Relaxed surfaces of ZrFe3Al4Co8 (Pm-3m)

Miller indices refer to the conventional cell with roughly a = 5.8 Å. A slab's termination, or an adsorbate's site, needn't be the most stable one. Unless it was free, the lattice is the bulk crystal's, which may come from another functional.

A (110) slab (12 Al, 24 Co, 9 Fe and 3 Zr atoms, net moment 51.8 μB), relaxed in r2SCAN with the first 16 atoms held:
48
Lattice="5.765 0 0 0 8.153 0 0 0 25.2476" pbc="T T F"
Fe 0 0 11.576
Al 2.883 0 11.576
Co 1.481 1.982 11.576
Co 4.284 1.982 11.576
Zr 0 4.076 11.576
Al 2.883 4.076 11.576
Co 1.481 6.171 11.576
Co 4.284 6.171 11.576
Co 1.481 0 13.558
Co 4.284 0 13.558
Al 0 2.038 13.615
Fe 2.883 2.038 13.615
Al 0 6.115 13.615
Fe 2.883 6.115 13.615
Co 1.481 4.076 13.671
Co 4.284 4.076 13.671
Zr 0 0 7.263
Al 2.883 4.076 7.411
Al 2.883 0 7.564
Co 1.501 2.1 7.603
Co 4.264 2.1 7.603
Fe 0 4.076 7.628
Co 1.501 6.053 7.603
Co 4.264 6.053 7.603
Co 1.438 0 9.544
Co 4.327 0 9.544
Al 0 1.998 9.535
Co 1.497 4.076 9.495
Co 4.268 4.076 9.495
Al 0 6.155 9.535
Fe 2.883 2.036 9.568
Fe 2.883 6.117 9.568
Al 2.883 0 15.641
Co 1.471 2.1 15.642
Co 4.294 2.1 15.642
Co 1.471 6.053 15.642
Co 4.294 6.053 15.642
Zr 0 0 15.716
Fe 0 4.076 15.666
Al 2.883 4.076 15.661
Fe 2.883 2.062 17.552
Co 1.457 4.076 17.649
Co 4.308 4.076 17.649
Fe 2.883 6.091 17.552
Al 0 2.093 17.741
Al 0 6.06 17.741
Co 1.49 0 17.783
Co 4.275 0 17.783

A (210) slab (16 Al, 32 Co, 12 Fe and 4 Zr atoms, net moment 73.3 μB), relaxed in r2SCAN with the first 24 atoms held:
64
Lattice="5.765 0 0 0 12.891 0 0 0 25.3128" pbc="T T F"
Co 1.481 1.916 10.776
Co 4.284 1.916 10.776
Al 0 3.867 11.367
Fe 2.883 3.867 11.367
Zr 0 10.313 11.367
Al 2.883 10.313 11.367
Co 1.481 5.819 11.958
Co 4.284 5.819 11.958
Co 1.481 12.3 12.03
Co 4.284 12.3 12.03
Fe 0 1.289 12.656
Al 2.883 1.289 12.656
Al 0 7.735 12.656
Fe 2.883 7.735 12.656
Co 1.481 3.169 13.283
Co 4.284 3.169 13.283
Co 1.481 9.65 13.354
Co 4.284 9.65 13.354
Zr 0 5.156 13.946
Al 2.883 5.156 13.946
Al 0 11.602 13.946
Fe 2.883 11.602 13.946
Co 1.481 0.662 14.537
Co 4.284 0.662 14.537
Al 2.883 11.624 7.532
Fe 0 11.728 7.673
Co 1.517 0.569 8.249
Co 4.248 0.569 8.249
Co 1.32 6.896 8.284
Co 4.445 6.896 8.284
Zr 0 2.655 8.592
Al 0 8.965 8.73
Fe 2.883 8.909 8.823
Al 2.883 2.582 8.869
Co 1.478 10.921 9.349
Co 4.287 10.921 9.349
Co 1.49 4.601 9.468
Co 4.275 4.601 9.468
Al 0 0.046 10.117
Fe 0 6.429 10.145
Al 2.883 6.454 10.097
Fe 2.883 12.866 10.126
Co 1.487 8.329 10.698
Co 4.278 8.329 10.698
Co 1.479 7.154 14.598
Co 4.286 7.154 14.598
Fe 2.883 2.586 15.124
Al 0 2.544 15.191
Fe 0 9.023 15.221
Al 2.883 9.051 15.221
Co 1.456 10.974 15.869
Co 4.309 10.974 15.869
Co 1.515 4.428 15.984
Co 4.25 4.428 15.984
Fe 2.883 6.466 16.403
Al 2.883 0.077 16.481
Al 0 6.459 16.561
Zr 0 0.089 16.727
Co 1.617 2.25 17.058
Co 4.148 2.25 17.058
Co 1.482 8.383 17.082
Co 4.283 8.383 17.082
Fe 2.883 10.251 17.617
Al 0 10.148 17.717

A (100) slab (8 Al, 16 Co, 6 Fe and 2 Zr atoms, net moment 39.7 μB), relaxed in r2SCAN with the first 16 atoms held:
32
Lattice="5.765 0 0 0 5.765 0 0 0 25.049" pbc="T T F"
Co 1.481 1.481 10.303
Co 4.284 1.481 10.303
Co 1.481 4.284 10.303
Co 4.284 4.284 10.303
Zr 0 0 11.784
Al 2.883 0 11.784
Al 0 2.883 11.784
Fe 2.883 2.883 11.784
Co 1.481 1.481 13.265
Co 4.284 1.481 13.265
Co 1.481 4.284 13.265
Co 4.284 4.284 13.265
Al 0 0 14.666
Fe 2.883 0 14.666
Fe 0 2.883 14.666
Al 2.883 2.883 14.666
Co 1.282 1.282 7.445
Co 4.483 1.282 7.445
Co 1.282 4.483 7.445
Co 4.483 4.483 7.445
Al 2.883 2.883 8.78
Fe 2.883 0 8.903
Fe 0 2.883 8.903
Al 0 0 9.002
Co 1.444 1.444 16.117
Co 4.321 1.444 16.117
Co 1.444 4.321 16.117
Co 4.321 4.321 16.117
Fe 2.883 2.883 17.362
Al 2.883 0 17.465
Al 0 2.883 17.465
Zr 0 0 17.784

A (211) slab (20 Al, 40 Co, 15 Fe and 5 Zr atoms, net moment 90.1 μB), relaxed in r2SCAN with the first 32 atoms held:
80
Lattice="8.153 0 0 0 9.9853 0 0 0 25.6887" pbc="T T F"
Co 4.076 4.184 10.998
Al 0 1.664 11.063
Al 4.076 1.664 11.063
Co 0 4.092 11.063
Zr 0 6.657 11.063
Fe 4.076 6.657 11.063
Co 4.076 9.13 11.128
Co 0 9.222 11.063
Fe 2.038 0 12.24
Fe 6.115 0 12.24
Co 1.982 2.473 12.207
Co 6.171 2.473 12.207
Al 2.038 4.993 12.24
Al 6.115 4.993 12.24
Co 2.095 7.512 12.272
Co 6.058 7.512 12.272
Co 4.076 0.763 13.416
Co 0 0.855 13.351
Fe 0 3.328 13.416
Zr 4.076 3.328 13.416
Co 4.076 5.894 13.416
Al 0 8.321 13.416
Al 4.076 8.321 13.416
Co 0 5.802 13.482
Al 2.038 1.664 14.593
Al 6.115 1.664 14.593
Co 1.982 4.184 14.626
Co 6.171 4.184 14.626
Fe 2.038 6.657 14.593
Fe 6.115 6.657 14.593
Co 2.095 9.13 14.561
Co 6.058 9.13 14.561
Al 1.883 1.613 7.618
Al 6.27 1.613 7.618
Co 1.765 9.078 7.56
Co 6.388 9.078 7.56
Co 2.049 4.069 7.653
Co 6.104 4.069 7.653
Fe 2.032 6.617 7.723
Fe 6.121 6.617 7.723
Zr 4.076 9.959 8.445
Al 4.076 4.984 8.637
Co 0 7.482 8.593
Co 4.076 2.579 8.661
Al 0 4.961 8.666
Co 4.076 7.409 8.7
Co 0 2.539 8.755
Fe 0 0.019 8.853
Co 2.03 0.844 9.939
Co 6.123 0.844 9.939
Fe 2.052 3.32 9.906
Fe 6.101 3.32 9.906
Co 2.106 5.789 9.863
Co 6.047 5.789 9.863
Al 2.071 8.346 9.918
Al 6.082 8.346 9.918
Fe 4.076 0.026 15.703
Co 0 2.577 15.731
Al 4.076 5.059 15.73
Zr 0 0.008 15.819
Co 4.076 2.492 15.825
Al 0 4.993 15.756
Co 0 7.412 15.751
Co 4.076 7.492 15.811
Fe 2.033 3.315 16.947
Fe 6.12 3.315 16.947
Al 2.045 8.29 16.949
Al 6.108 8.29 16.949
Co 2.133 0.813 17.041
Co 6.02 0.813 17.041
Co 2.034 5.786 16.991
Co 6.119 5.786 16.991
Co 4.076 4.218 17.915
Fe 0 6.647 17.922
Co 4.076 9.357 17.906
Al 0 1.808 18.048
Co 0 4.245 18.012
Al 4.076 1.834 18.148
Co 0 9.2 18.177
Zr 4.076 6.726 18.326
